Relaxed point defects in SrNaSiTe3 (C2/m)

Each is one defect in a periodic cell, named by the atoms that it adds and removes. Nearby atoms may have rearranged, and its site needn't be the most stable one. Unless it was free, the lattice is the bulk crystal's, which may come from another functional.

Si in place of one Na atom (Na7Si9Sr8Te24, charge -3), loosely relaxed in r2SCAN:
48
Lattice="-6.406 -6.6676 8.1113 -6.406 6.6676 8.1113 -9.2083 -6.6676 -8.1124" pbc="T T T"
Si -9.227 -6.738 -6.92
Si -10.552 -4.46 -3.949
Te -9.295 -2.651 -2.494
Te -12.849 -4.761 -2.149
Te -9.375 -6.994 -1.946
Te -13.141 -8.81 -1.777
Si -11.74 -6.811 -1.143
Sr -11.611 -2.229 -0.282
Sr -7.842 -4.489 -0.244
Sr -3.964 -2.201 -0.215
Sr -15.835 -8.824 0.369
Si -7.727 0.105 1.095
Si -11.727 -6.627 1.2
Te -14.285 -2.119 1.83
Te -6.628 -2.107 1.835
Te -10.492 -4.534 1.879
Te -10.157 -0.081 1.945
Te -2.393 -0.283 1.968
Te -10.589 -8.687 2.135
Te -14.101 -6.494 2.075
Te -14.501 -11.379 2.166
Na -5.148 -4.253 3.931
Na -16.869 -2.56 4.043
Na -9.087 2.136 4.021
Na -9.056 -2.26 4.055
Na -12.981 -4.165 4.188
Na -13.005 -8.602 4.284
Te -11.597 2.158 5.821
Te -7.581 4.683 6.016
Te -19.664 -6.54 6.076
Te -7.947 -0.037 6.102
Te -11.737 -6.369 6.168
Te -11.507 -2.062 6.242
Te -15.467 -4.475 6.296
Te -7.606 -4.476 6.26
Si -14.248 -6.726 6.873
Si -10.388 0.156 6.929
Sr -6.397 2.257 7.974
Sr -18.175 -4.439 8.261
Sr -14.182 -2.239 8.333
Sr -10.272 -4.406 8.377
Si -10.171 -0.086 9.233
Te -9.072 2.191 9.924
Te -12.665 0.18 10.033
Te -12.963 -4.564 10.362
Te -8.915 -2.649 10.749
Na -11.611 -2.025 12.044
Si -12.827 0.068 15.068

Si in place of one Na atom (Na7Si9Sr8Te24, charge +2, atomic moments summing to 0.5 μB), relaxed in r2SCAN:
48
Lattice="-6.406 -6.6676 8.1113 -6.406 6.6676 8.1113 -9.2083 -6.6676 -8.1124" pbc="T T T"
Si -9.148 -6.738 -6.864
Si -10.459 -5.129 -4.063
Te -12.659 -4.628 -2.419
Te -9.394 -6.738 -2.261
Te -8.961 -2.005 -2.161
Te -13.017 -8.783 -1.965
Si -11.772 -6.737 -1.259
Sr -11.646 -2.149 -0.182
Sr -7.808 -4.401 -0.147
Sr -4.021 -2.282 -0.072
Sr -15.676 -8.819 0.167
Si -11.672 -6.575 1.095
Si -7.825 -0.013 1.161
Te -10.475 -4.506 1.827
Te -10.457 -8.641 1.883
Te -6.644 -2.104 1.944
Te -14.027 -6.552 1.978
Te -14.308 -2.114 1.953
Te -10.212 -0.034 1.997
Te -2.316 -0.075 2.252
Te -14.669 -11.298 2.413
Na -5.273 -4.306 4.019
Na -12.787 -8.748 4.074
Na -12.848 -4.307 4.082
Na -16.863 -2.749 4.055
Na -9.058 -2.269 4.054
Na -9.057 2.202 4.053
Te -11.517 2.007 6.038
Te -11.781 -6.569 6.14
Te -19.703 -6.547 6.121
Te -7.902 -0.035 6.105
Te -15.386 -4.564 6.158
Te -11.472 -2.107 6.158
Te -7.654 4.689 6.215
Te -7.642 -4.509 6.277
Si -14.185 -6.665 6.918
Si -10.289 -0.018 6.941
Sr -18.049 -4.424 8.128
Sr -6.469 2.241 8.087
Sr -14.092 -2.278 8.167
Sr -10.308 -4.403 8.254
Si -10.337 0.004 9.295
Te -12.742 0.095 10.075
Te -9.132 2.101 10.059
Te -13.008 -4.652 10.176
Te -9.149 -2.001 10.26
Na -11.73 -2.075 12.142
Si -12.849 0.09 15.117

Si in place of one Na atom (Na7Si9Sr8Te24, charge -2, atomic moments summing to 0.5 μB), relaxed in r2SCAN:
48
Lattice="-6.406 -6.6676 8.1113 -6.406 6.6676 8.1113 -9.2083 -6.6676 -8.1124" pbc="T T T"
Si -9.23 -6.71 -6.881
Si -10.49 -4.224 -3.921
Te -9.165 -2.41 -2.356
Te -12.804 -4.689 -2.173
Te -9.34 -6.941 -2.006
Te -13.082 -8.773 -1.85
Si -11.701 -6.765 -1.192
Sr -7.832 -4.511 -0.207
Sr -11.654 -2.211 -0.205
Sr -3.951 -2.226 -0.111
Sr -15.781 -8.838 0.28
Si -7.804 0.023 1.131
Si -11.702 -6.625 1.158
Te -10.495 -4.534 1.886
Te -14.32 -2.107 1.882
Te -6.662 -2.134 1.874
Te -14.072 -6.541 2.043
Te -2.389 -0.189 2.049
Te -10.206 -0.068 1.99
Te -10.53 -8.685 2.051
Te -14.482 -11.331 2.164
Na -5.152 -4.303 3.952
Na -16.907 -2.535 4.033
Na -9.071 2.168 4.043
Na -12.914 -8.752 4.139
Na -9.063 -2.297 4.075
Na -12.978 -4.23 4.158
Te -11.582 2.169 5.869
Te -19.681 -6.559 6.093
Te -7.958 -0.029 6.109
Te -7.606 4.673 6.076
Te -11.819 -6.494 6.162
Te -15.498 -4.56 6.232
Te -11.505 -2.08 6.207
Te -7.634 -4.512 6.251
Si -14.28 -6.724 6.897
Si -10.397 0.136 6.932
Sr -6.402 2.243 8.007
Sr -18.183 -4.426 8.231
Sr -14.184 -2.255 8.232
Sr -10.278 -4.403 8.349
Si -10.226 -0.113 9.243
Te -12.707 0.127 10.045
Te -9.079 2.127 9.969
Te -13.006 -4.615 10.255
Te -8.892 -2.543 10.71
Na -11.636 -2.061 12.067
Si -12.838 0.059 15.099

Si in place of one Sr atom (Na8Si9Sr7Te24, charge +2), relaxed in r2SCAN:
48
Lattice="-6.406 -6.6676 8.1113 -6.406 6.6676 8.1113 -9.2083 -6.6676 -8.1124" pbc="T T T"
Si -9.254 -6.49 -6.938
Na -10.487 -4.371 -3.965
Te -9.588 -6.86 -1.994
Te -13.019 -4.573 -2.013
Te -8.942 -2.195 -1.966
Te -13.427 -8.75 -1.757
Si -11.974 -6.713 -1.174
Sr -11.685 -2.195 -0.081
Sr -7.817 -4.638 0.01
Sr -3.962 -2.191 0.115
Si -11.91 -6.757 1.159
Si -7.834 -0.063 1.189
Te -14.613 -10.846 1.738
Te -14.394 -6.968 1.799
Te -10.574 -8.743 1.949
Te -10.763 -4.655 1.958
Te -6.711 -2.191 1.99
Te -14.289 -1.768 1.995
Te -10.209 -0.032 2.04
Te -2.386 0.056 2.09
Na -16.743 -2.324 3.927
Na -9.145 2.375 3.911
Na -5.167 -4.404 3.981
Na -12.929 -8.999 4.089
Na -9.128 -2.33 4.05
Na -12.929 -4.315 4.205
Te -19.672 -6.631 6.037
Te -11.845 -6.701 6.094
Te -15.448 -4.68 6.094
Te -7.776 4.896 6.135
Te -11.484 -2.068 6.17
Te -11.273 2.014 6.181
Te -7.642 -0.3 6.317
Te -7.428 -4.18 6.385
Si -14.222 -6.734 6.942
Si -10.127 -0.095 6.962
Sr -18.136 -4.468 8.086
Sr -10.323 -4.457 8.142
Sr -14.231 -2.319 8.113
Si -6.42 -2.178 8.118
Sr -6.425 2.403 8.121
Si -10.069 -0.046 9.296
Te -8.622 -2.083 9.879
Te -13.013 -4.674 10.14
Te -12.455 -0.204 10.115
Te -9.026 2.087 10.155
Na -11.751 -2.345 12.312
Si -12.803 0.17 15.065

Si in place of one Sr atom (Na8Si9Sr7Te24, charge -2), loosely relaxed in r2SCAN:
48
Lattice="-6.406 -6.6676 8.1113 -6.406 6.6676 8.1113 -9.2083 -6.6676 -8.1124" pbc="T T T"
Si -9.202 -6.778 -6.929
Na -10.538 -4.391 -4.123
Te -12.842 -8.68 -2.179
Te -9.337 -6.595 -2.089
Te -12.953 -4.568 -2.011
Te -9.038 -1.96 -2.042
Si -11.732 -6.661 -1.235
Sr -7.879 -4.354 -0.055
Sr -11.738 -2.174 -0.072
Sr -3.922 -2.272 0.048
Si -15.638 -9.47 0.247
Si -11.753 -6.65 1.143
Si -7.823 0.081 1.168
Te -14.384 -11.345 1.905
Te -10.6 -4.508 1.926
Te -10.23 0.105 1.945
Te -10.547 -8.735 1.97
Te -14.374 -2.155 1.959
Te -6.673 -2.001 1.991
Te -2.359 -0.077 2.027
Te -14.064 -6.741 2.091
Na -12.962 -4.431 4.047
Na -5.2 -4.379 3.973
Na -16.866 -2.404 3.973
Na -12.908 -8.968 4.094
Na -9.158 -2.217 4.077
Na -9.047 2.135 4.167
Te -19.661 -6.652 6.029
Te -11.818 -6.655 6.129
Te -15.393 -4.509 6.136
Te -7.604 4.549 6.149
Te -11.552 -2.067 6.234
Te -8.045 -0.1 6.176
Te -11.526 2.034 6.188
Te -7.491 -4.522 6.344
Si -14.213 -6.593 6.927
Si -10.349 -0.025 7.238
Sr -18.177 -4.312 7.98
Sr -10.267 -4.43 8.186
Sr -14.227 -2.07 8.168
Sr -6.461 1.989 8.153
Si -10.421 -0.176 9.693
Te -8.472 -2.328 9.859
Te -13.021 -4.528 10.127
Te -9.128 2.108 10.13
Te -13.175 0.26 10.206
Na -11.704 -1.915 11.924
Si -12.804 -0.063 15.064

Si in place of one Sr atom (Na8Si9Sr7Te24, charge -4), relaxed in r2SCAN:
48
Lattice="-6.406 -6.6676 8.1113 -6.406 6.6676 8.1113 -9.2083 -6.6676 -8.1124" pbc="T T T"
Si -9.203 -6.706 -7.434
Na -10.565 -4.501 -4.272
Te -12.813 -8.704 -2.095
Te -9.332 -6.574 -2.04
Te -12.942 -4.591 -2.005
Te -8.978 -1.974 -2.028
Si -11.722 -6.654 -1.187
Sr -11.741 -2.146 -0.1
Sr -7.91 -4.342 0.007
Sr -3.934 -2.341 -0.012
Si -11.733 -6.64 1.188
Si -7.783 0.079 1.183
Te -14.493 -11.249 1.67
Te -14.411 -2.018 1.802
Te -2.314 -0.1 1.809
Te -10.538 -8.727 2.013
Te -10.62 -4.472 1.968
Te -6.641 -2.004 2.019
Te -10.175 0.049 2.013
Te -14.044 -6.718 2.124
Na -16.901 -2.317 3.887
Na -12.908 -8.982 4.094
Na -5.169 -4.568 4.111
Na -12.97 -4.361 4.052
Na -9.057 -2.313 4.227
Na -9.007 2.002 4.344
Te -19.272 -6.598 6.034
Te -11.801 -6.641 6.124
Te -15.328 -4.451 6.166
Te -7.838 4.155 6.159
Te -7.502 -4.209 6.339
Te -11.586 -2.12 6.293
Te -11.621 1.89 6.269
Te -8.038 -0.238 6.378
Si -14.19 -6.578 6.934
Si -10.376 -0.111 7.389
Sr -18.117 -4.37 8.026
Sr -10.186 -4.404 8.177
Si -6.518 -2.534 8.211
Sr -14.224 -2.053 8.229
Sr -6.479 2.026 8.173
Te -8.515 -2.227 9.926
Si -10.426 -0.221 9.85
Te -12.991 -4.53 10.145
Te -13.269 0.271 10.225
Te -9.138 2.096 10.159
Na -11.916 -1.779 12.173
Si -12.834 -0.034 14.454

Si in place of one Sr atom (Na8Si9Sr7Te24, charge +1, atomic moments summing to 0.6 μB), loosely relaxed in r2SCAN:
48
Lattice="-6.406 -6.6676 8.1113 -6.406 6.6676 8.1113 -9.2083 -6.6676 -8.1124" pbc="T T T"
Si -9.247 -6.548 -6.934
Na -10.503 -4.357 -4.008
Te -9.52 -6.801 -2.021
Te -12.984 -4.575 -1.991
Te -8.969 -2.146 -1.967
Te -13.318 -8.724 -1.81
Si -11.9 -6.707 -1.162
Sr -7.825 -4.583 0.009
Sr -11.692 -2.197 -0.037
Sr -3.951 -2.198 0.052
Si -11.845 -6.736 1.179
Si -7.825 -0.029 1.188
Te -14.608 -10.936 1.798
Te -14.28 -6.9 1.898
Te -10.532 -8.743 1.975
Te -10.657 -4.645 1.972
Te -6.676 -2.142 1.981
Te -14.338 -1.87 1.996
Te -10.201 -0.002 2.043
Te -2.396 0.025 2.069
Na -5.141 -4.365 4.015
Na -16.824 -2.334 3.983
Na -9.071 2.28 4.035
Na -12.938 -8.986 4.076
Na -12.994 -4.404 4.093
Na -9.113 -2.315 4.06
Te -11.853 -6.666 6.089
Te -19.657 -6.639 6.06
Te -15.459 -4.644 6.113
Te -7.715 4.794 6.129
Te -11.519 -2.077 6.15
Te -7.767 -0.229 6.229
Te -11.397 2.018 6.164
Te -7.438 -4.269 6.332
Si -14.231 -6.701 6.942
Si -10.204 -0.074 6.948
Sr -18.162 -4.433 8.107
Sr -10.295 -4.432 8.133
Sr -14.23 -2.28 8.115
Si -6.424 -2.242 8.122
Sr -6.422 2.283 8.121
Si -10.156 -0.04 9.289
Te -8.741 -2.059 9.936
Te -13.003 -4.638 10.127
Te -12.538 -0.136 10.142
Te -9.069 2.09 10.117
Na -11.635 -2.333 12.248
Si -12.806 0.116 15.062

Si in place of one Sr atom (Na8Si9Sr7Te24, charge -1, atomic moments summing to 0.5 μB), loosely relaxed in r2SCAN:
48
Lattice="-6.406 -6.6676 8.1113 -6.406 6.6676 8.1113 -9.2083 -6.6676 -8.1124" pbc="T T T"
Si -9.234 -6.696 -6.942
Na -10.557 -4.314 -4.091
Te -9.364 -6.645 -2.067
Te -12.949 -8.713 -2.023
Te -12.943 -4.575 -1.979
Te -9.019 -2.044 -1.976
Si -11.748 -6.683 -1.195
Sr -15.628 -4.603 0.027
Sr -7.84 -4.463 -0.006
Sr -11.726 -2.198 -0.011
Sr -3.919 -2.225 0.006
Si -11.751 -6.675 1.173
Si -7.814 0.026 1.176
Te -14.51 -11.184 1.854
Te -10.519 -8.736 1.996
Te -10.549 -4.572 1.973
Te -6.644 -2.057 1.974
Te -14.39 -2.045 1.99
Te -10.204 0.043 1.999
Te -2.391 -0.011 2.019
Te -14.09 -6.743 2.058
Na -13.005 -4.45 4.028
Na -5.133 -4.334 4.001
Na -16.923 -2.332 4.049
Na -12.948 -8.964 4.079
Na -9.131 -2.273 4.066
Na -9.034 2.145 4.143
Te -19.652 -6.65 6.059
Te -11.839 -6.654 6.106
Te -15.428 -4.573 6.138
Te -7.621 4.616 6.115
Te -11.561 -2.057 6.186
Te -7.971 -0.148 6.18
Te -11.513 2.043 6.169
Te -7.503 -4.464 6.292
Si -14.222 -6.64 6.936
Si -10.315 -0.026 7.082
Sr -18.158 -4.368 8.07
Sr -10.296 -4.426 8.127
Sr -14.248 -2.166 8.139
Si -6.578 -2.631 8.26
Si -10.318 -0.037 9.476
Te -8.759 -2.17 9.906
Te -13.012 -4.575 10.105
Te -9.085 2.148 10.106
Te -12.884 0.063 10.183
Na -11.546 -2.147 12.054
Si -12.808 -0.014 15.05

Si in place of one Sr atom (Na8Si9Sr7Te24, charge -3, atomic moments summing to 0.5 μB), loosely relaxed in r2SCAN:
48
Lattice="-6.406 -6.6676 8.1113 -6.406 6.6676 8.1113 -9.2083 -6.6676 -8.1124" pbc="T T T"
Si -9.21 -6.704 -7.196
Na -10.563 -4.427 -4.216
Te -12.863 -8.702 -2.09
Te -9.336 -6.6 -2.066
Te -12.939 -4.587 -2.001
Te -9.009 -1.967 -2.032
Si -11.724 -6.666 -1.202
Sr -11.745 -2.164 -0.08
Sr -7.898 -4.365 -0.023
Sr -3.922 -2.313 0.003
Si -11.737 -6.665 1.171
Si -7.793 0.073 1.181
Te -14.465 -11.234 1.738
Te -14.399 -2.042 1.881
Te -2.346 -0.072 1.904
Te -10.54 -8.752 1.994
Te -10.621 -4.501 1.952
Te -6.65 -2.02 1.995
Te -10.194 0.063 1.986
Te -14.064 -6.765 2.078
Na -16.92 -2.336 3.935
Na -5.163 -4.461 4.009
Na -12.981 -4.411 4.037
Na -12.914 -8.985 4.089
Na -9.093 -2.294 4.175
Na -8.991 2.059 4.297
Te -19.488 -6.639 6.023
Te -11.807 -6.649 6.116
Te -7.724 4.329 6.149
Te -15.354 -4.48 6.151
Te -7.472 -4.306 6.299
Te -11.578 -2.106 6.274
Te -8.019 -0.223 6.328
Te -11.555 1.933 6.251
Si -14.196 -6.589 6.936
Si -10.356 -0.102 7.355
Sr -18.137 -4.37 8.004
Sr -10.2 -4.403 8.16
Si -6.486 -2.566 8.204
Sr -14.225 -2.067 8.217
Sr -6.452 2.017 8.163
Si -10.404 -0.202 9.812
Te -8.507 -2.232 9.883
Te -12.988 -4.541 10.14
Te -9.101 2.106 10.13
Te -13.243 0.264 10.227
Na -11.864 -1.83 12.077
Si -12.832 -0.036 14.753

Si in place of one Te atom (Na8Si9Sr8Te23, charge +2), relaxed in r2SCAN:
48
Lattice="-6.406 -6.6676 8.1113 -6.406 6.6676 8.1113 -9.2083 -6.6676 -8.1124" pbc="T T T"
Na -10.641 -4.011 -3.857
Te -12.905 -8.756 -1.995
Te -9.367 -6.545 -2.044
Te -13.023 -4.637 -1.951
Te -8.94 -2.065 -1.971
Si -11.727 -6.655 -1.161
Sr -15.565 -8.487 -0.017
Sr -11.608 -2.356 0.028
Sr -3.918 -2.216 0.01
Sr -7.756 -4.419 0.074
Sr -15.597 -4.323 0.125
Si -15.47 -0.369 0.994
Si -15.89 -11.431 1.206
Si -11.705 -6.679 1.196
Si -7.792 0.023 1.176
Te -10.641 -8.866 1.896
Te -10.205 -0.012 1.956
Te -2.185 0.168 2.04
Te -14.053 -6.58 2.126
Te -10.397 -4.699 2.067
Te -6.566 -1.998 2.06
Te -14.165 -2.029 2.224
Na -9.217 2.281 3.929
Na -12.88 -8.83 4.13
Na -5.045 -4.406 4.108
Na -9.089 -2.07 4.081
Na -12.769 -4.411 4.154
Na -16.718 -2.285 4.189
Te -7.738 4.396 5.903
Te -19.612 -6.904 6.005
Te -11.762 -6.655 6.129
Te -15.315 -4.569 6.08
Te -11.521 -1.992 6.14
Te -7.965 0.172 6.088
Te -11.569 2.12 6.135
Te -7.403 -4.735 6.691
Si -14.161 -6.647 6.936
Si -10.333 0.086 6.963
Sr -18.031 -4.558 7.9
Sr -10.438 -4.36 8.143
Sr -14.255 -2.118 8.113
Si -10.321 0.083 9.321
Te -9.066 -1.996 10.038
Te -13.078 -4.535 10.09
Te -12.676 0.032 10.226
Te -9.073 2.13 10.167
Na -11.59 -2.451 12.039
Si -12.766 -0.457 14.92

Si in place of one Te atom (Na8Si9Sr8Te23, charge +4), relaxed in r2SCAN:
48
Lattice="-6.406 -6.6676 8.1113 -6.406 6.6676 8.1113 -9.2083 -6.6676 -8.1124" pbc="T T T"
Na -10.395 -4.114 -3.754
Te -12.833 -8.758 -2.041
Te -9.31 -6.63 -2.049
Te -12.94 -4.633 -2.002
Te -8.892 -2.074 -1.924
Si -11.669 -6.669 -1.166
Sr -11.595 -2.271 -0.049
Sr -7.808 -4.498 0.134
Sr -15.433 -4.58 0.18
Sr -4.147 -2.255 0.263
Si -15.996 -11.751 0.573
Si -16.08 -0.969 0.687
Si -11.689 -6.689 1.199
Si -7.815 0.019 1.27
Te -2.276 0.283 1.936
Te -10.464 -8.739 2.018
Te -10.536 -4.605 2.04
Te -14.318 -1.912 2.031
Te -10.256 0.019 1.964
Te -14.044 -6.824 2.109
Te -6.732 -2.07 2.206
Na -4.975 -4.197 3.959
Na -9.256 -2.041 4.041
Na -9.304 2.237 3.969
Na -12.779 -8.89 4.199
Na -12.821 -4.604 4.153
Na -16.639 -2.514 4.292
Te -19.52 -6.625 5.975
Te -7.942 0.227 6.041
Te -11.565 -1.903 6.094
Te -11.721 -6.724 6.207
Te -15.223 -4.578 6.183
Te -7.727 -4.59 6.171
Te -11.532 2.167 6.245
Te -7.628 4.668 6.541
Si -14.115 -6.684 7.027
Si -10.288 0.099 6.973
Sr -6.345 -1.914 7.889
Sr -17.91 -4.386 8.034
Sr -10.606 -4.28 8.088
Sr -14.183 -2.109 8.195
Si -10.201 0.027 9.328
Te -8.927 -2.104 9.997
Te -13.071 -4.562 10.229
Te -8.944 2.08 10.153
Te -12.536 -0.018 10.299
Na -11.308 -2.483 12.02
Si -12.64 0.136 14.76

Te in place of one Na atom (Na7Si8Sr8Te25, charge +1), relaxed in r2SCAN:
48
Lattice="-6.406 -6.6676 8.1113 -6.406 6.6676 8.1113 -9.2083 -6.6676 -8.1124" pbc="T T T"
Si -9.357 -6.889 -6.97
Te -10.298 -4.433 -3.93
Te -9.477 -6.619 -2.263
Te -12.936 -4.598 -2.085
Te -8.899 -1.836 -2.01
Te -12.963 -8.81 -1.937
Si -11.834 -6.691 -1.221
Sr -3.982 -2.336 -0.245
Sr -7.816 -4.367 -0.106
Sr -11.651 -2.158 -0.11
Si -11.683 -6.62 1.128
Si -7.738 0.068 1.239
Te -10.485 -4.547 1.882
Te -14.326 -2.119 1.938
Te -6.558 -2.061 1.925
Te -2.491 -0.432 1.929
Te -10.463 -8.671 1.95
Te -14.056 -6.624 1.979
Te -10.14 -0.019 2.043
Te -14.684 -11.416 2.184
Na -12.959 -4.311 4.048
Na -5.188 -4.279 4.036
Na -16.879 -2.572 3.993
Na -9.014 -2.345 4.041
Na -12.875 -8.729 4.09
Na -9.068 2.237 4.078
Te -11.602 1.885 5.998
Te -7.603 4.59 6.018
Te -19.677 -6.576 6.128
Te -11.775 -6.506 6.088
Te -7.927 -0.038 6.088
Te -7.649 -4.587 6.189
Te -15.386 -4.441 6.224
Te -11.44 -2.215 6.21
Si -10.306 -0.089 6.934
Si -14.124 -6.51 7.014
Sr -6.446 2.241 8.08
Sr -18.053 -4.446 8.178
Sr -6.459 -2.201 8.17
Sr -10.248 -4.56 8.304
Sr -14.052 -2.238 8.253
Si -10.31 0.004 9.295
Te -9.135 2.092 10.026
Te -12.694 0.116 10.126
Te -9.108 -2.073 10.181
Te -12.95 -4.581 10.285
Na -11.605 -2.134 12.136
Si -12.868 -0.009 15.026

Te in place of one Na atom (Na7Si8Sr8Te25, charge +3), relaxed in r2SCAN:
48
Lattice="-6.406 -6.6676 8.1113 -6.406 6.6676 8.1113 -9.2083 -6.6676 -8.1124" pbc="T T T"
Si -9.152 -6.671 -6.881
Te -10.457 -4.243 -4.062
Te -9.419 -6.488 -2.264
Te -12.862 -4.57 -2.213
Te -12.917 -8.735 -2.043
Te -8.996 -2.199 -2.003
Si -11.763 -6.671 -1.24
Sr -15.596 -8.845 -0.001
Sr -4.002 -2.306 0.02
Sr -11.728 -2.18 -0.012
Sr -7.775 -4.508 0.057
Si -11.674 -6.603 1.119
Si -7.858 -0.058 1.129
Te -10.424 -8.667 1.855
Te -10.498 -4.55 1.933
Te -14.042 -6.633 1.976
Te -14.409 -2.07 2.034
Te -6.637 -2.086 1.987
Te -10.216 -0.002 2.006
Te -14.459 -11.236 2.205
Te -2.288 0.181 2.254
Na -12.79 -8.898 4.015
Na -12.886 -4.391 4.041
Na -9.062 2.239 4.05
Na -5.226 -4.389 4.061
Na -16.868 -2.482 4.051
Na -9.06 -2.276 4.053
Te -11.824 -6.725 6.044
Te -15.42 -4.631 6.027
Te -19.686 -6.635 6.121
Te -11.479 -2.087 6.118
Te -7.899 -0.001 6.091
Te -7.616 -4.549 6.167
Te -11.513 1.977 6.164
Te -7.693 4.67 6.25
Si -14.202 -6.662 6.852
Si -10.256 -0.06 6.974
Sr -10.339 -4.509 8.048
Sr -18.039 -4.425 8.058
Sr -14.115 -2.305 8.083
Sr -6.481 2.242 8.152
Si -10.318 0.005 9.361
Te -13.007 -4.688 10.055
Te -9.119 -2.201 10.104
Te -12.695 -0.058 10.171
Te -9.098 2.036 10.183
Na -11.738 -2.239 12.198
Si -12.845 0.066 15.094

Te in place of one Na atom (Na7Si8Sr8Te25, charge -1), relaxed in r2SCAN:
48
Lattice="-6.406 -6.6676 8.1113 -6.406 6.6676 8.1113 -9.2083 -6.6676 -8.1124" pbc="T T T"
Te -8.862 -2.07 -2.048
Te -12.85 -8.762 -1.886
Te -9.361 -6.52 -1.946
Te -13.125 -4.638 -1.696
Si -11.707 -6.657 -1.068
Sr -3.997 -2.304 -0.462
Sr -11.599 -2.179 -0.193
Sr -15.6 -8.843 -0.011
Sr -7.794 -4.42 0.087
Sr -15.725 -4.392 0.274
Si -15.306 -0.007 1.04
Si -7.808 0.059 1.146
Si -11.671 -6.636 1.272
Te -2.142 -0.518 1.488
Te -6.443 -1.942 1.888
Te -14.465 -11.218 2.005
Te -10.517 -4.501 1.997
Te -14.117 -2.012 1.972
Te -10.176 -0.109 2.012
Te -10.405 -8.677 2.05
Te -14.056 -6.676 2.115
Te -3.094 1.063 3.606
Na -5.29 -4.31 4.045
Na -9.154 2.235 4.044
Na -12.895 -8.895 4.05
Na -12.947 -4.251 4.086
Na -8.91 -2.267 4.077
Na -16.86 -2.014 4.123
Te -19.501 -6.55 5.914
Te -11.707 1.857 5.959
Te -11.814 -6.425 6.116
Te -15.501 -4.585 6.087
Te -7.927 0.121 6.135
Te -7.389 4.53 6.065
Te -7.643 -4.646 6.213
Te -11.307 -2.26 6.255
Si -14.212 -6.61 6.907
Si -10.322 -0.034 6.935
Sr -14.205 -2.155 7.97
Sr -18.101 -4.443 8.222
Sr -10.232 -4.489 8.594
Si -10.337 0.071 9.276
Te -9.369 2.28 10.016
Te -13.245 -4.44 10.087
Te -12.709 -0.065 10.14
Te -8.965 -1.816 10.161
Na -11.331 -2.464 12.127
Si -12.638 0.003 14.93

Te in place of one Na atom (Na7Si8Sr8Te25, charge -3), relaxed in r2SCAN:
48
Lattice="-6.406 -6.6676 8.1113 -6.406 6.6676 8.1113 -9.2083 -6.6676 -8.1124" pbc="T T T"
Si -9.122 -6.703 -6.98
Te -10.861 -3.77 -3.478
Te -12.871 -9.145 -1.964
Te -9.459 -6.97 -1.911
Te -13.572 -5.324 -1.833
Si -11.856 -6.992 -1.143
Sr -11.769 -2.552 -0.627
Sr -8.026 -4.345 -0.423
Sr -3.899 -2.127 -0.244
Sr -15.547 -8.77 -0.007
Sr -15.742 -4.454 0.275
Si -11.778 -6.805 1.196
Si -7.656 0.096 1.193
Te -14.322 -11.289 1.813
Te -10.571 -4.636 1.764
Te -6.556 -2.11 1.804
Te -14.165 -2.041 1.873
Te -10.067 -0.165 1.959
Te -2.271 -0.217 1.961
Te -10.577 -8.854 2.088
Te -14.085 -6.707 2.226
Na -13.211 -9.208 3.946
Na -5.312 -4.299 4.009
Na -16.772 -2.404 4.044
Na -9.109 2.234 3.999
Na -12.867 -4.264 4.066
Na -8.974 -2.274 4.065
Te -19.671 -6.647 5.923
Te -11.617 2.143 5.906
Te -15.358 -8.386 5.969
Te -7.985 0.122 6.134
Te -7.468 4.515 6.076
Te -11.578 -6.299 6.177
Te -7.66 -4.583 6.217
Te -15.236 -4.374 6.235
Te -11.471 -2.114 6.252
Si -10.409 0.106 6.856
Si -13.985 -6.465 6.973
Sr -17.979 -4.696 8.105
Sr -14.184 -2.157 8.328
Sr -10.147 -4.328 8.481
Si -10.398 0.188 9.186
Te -12.8 0.286 9.988
Te -9.307 2.316 10.05
Te -9.059 -1.718 10.172
Te -12.926 -4.517 10.348
Na -11.024 -2.736 12.391
Si -12.784 -0.016 15.004

Te in place of one Na atom (Na7Si8Sr8Te25, charge +2, atomic moments summing to 0.6 μB), loosely relaxed in r2SCAN:
48
Lattice="-6.406 -6.6676 8.1113 -6.406 6.6676 8.1113 -9.2083 -6.6676 -8.1124" pbc="T T T"
Si -9.114 -6.668 -6.894
Te -10.457 -4.347 -4.089
Te -12.748 -4.649 -2.194
Te -9.271 -6.848 -2.059
Te -12.957 -8.759 -1.993
Te -8.995 -2.162 -2.03
Si -11.644 -6.776 -1.207
Sr -4.024 -2.271 -0.065
Sr -7.821 -4.54 -0.035
Sr -11.701 -2.194 -0.039
Si -11.679 -6.645 1.147
Si -7.841 -0.067 1.143
Te -10.504 -4.572 1.931
Te -6.65 -2.137 1.945
Te -10.474 -8.709 1.964
Te -14.058 -6.624 1.984
Te -14.391 -2.096 1.983
Te -10.21 -0.024 2.008
Te -14.394 -11.238 2.122
Te -2.248 0.169 2.276
Na -12.913 -4.346 4.048
Na -9.072 -2.298 4.049
Na -9.066 2.255 4.028
Na -12.846 -8.874 4.063
Na -5.211 -4.367 4.065
Na -16.852 -2.498 4.086
Te -11.558 2.043 6.049
Te -19.684 -6.635 6.122
Te -11.824 -6.639 6.066
Te -15.418 -4.616 6.088
Te -11.524 -2.064 6.127
Te -7.941 0.002 6.075
Te -7.637 -4.557 6.193
Te -7.659 4.648 6.204
Si -14.209 -6.666 6.879
Si -10.325 0.012 6.913
Sr -18.056 -4.43 8.089
Sr -10.334 -4.413 8.118
Sr -6.434 -2.168 8.142
Sr -6.465 2.224 8.105
Sr -14.148 -2.298 8.173
Si -10.368 0.075 9.273
Te -12.988 -4.709 10.105
Te -9.158 -2.005 10.114
Te -9.128 2.125 10.094
Te -12.726 0.033 10.157
Na -11.664 -2.178 12.147
Si -12.847 0.051 15.085
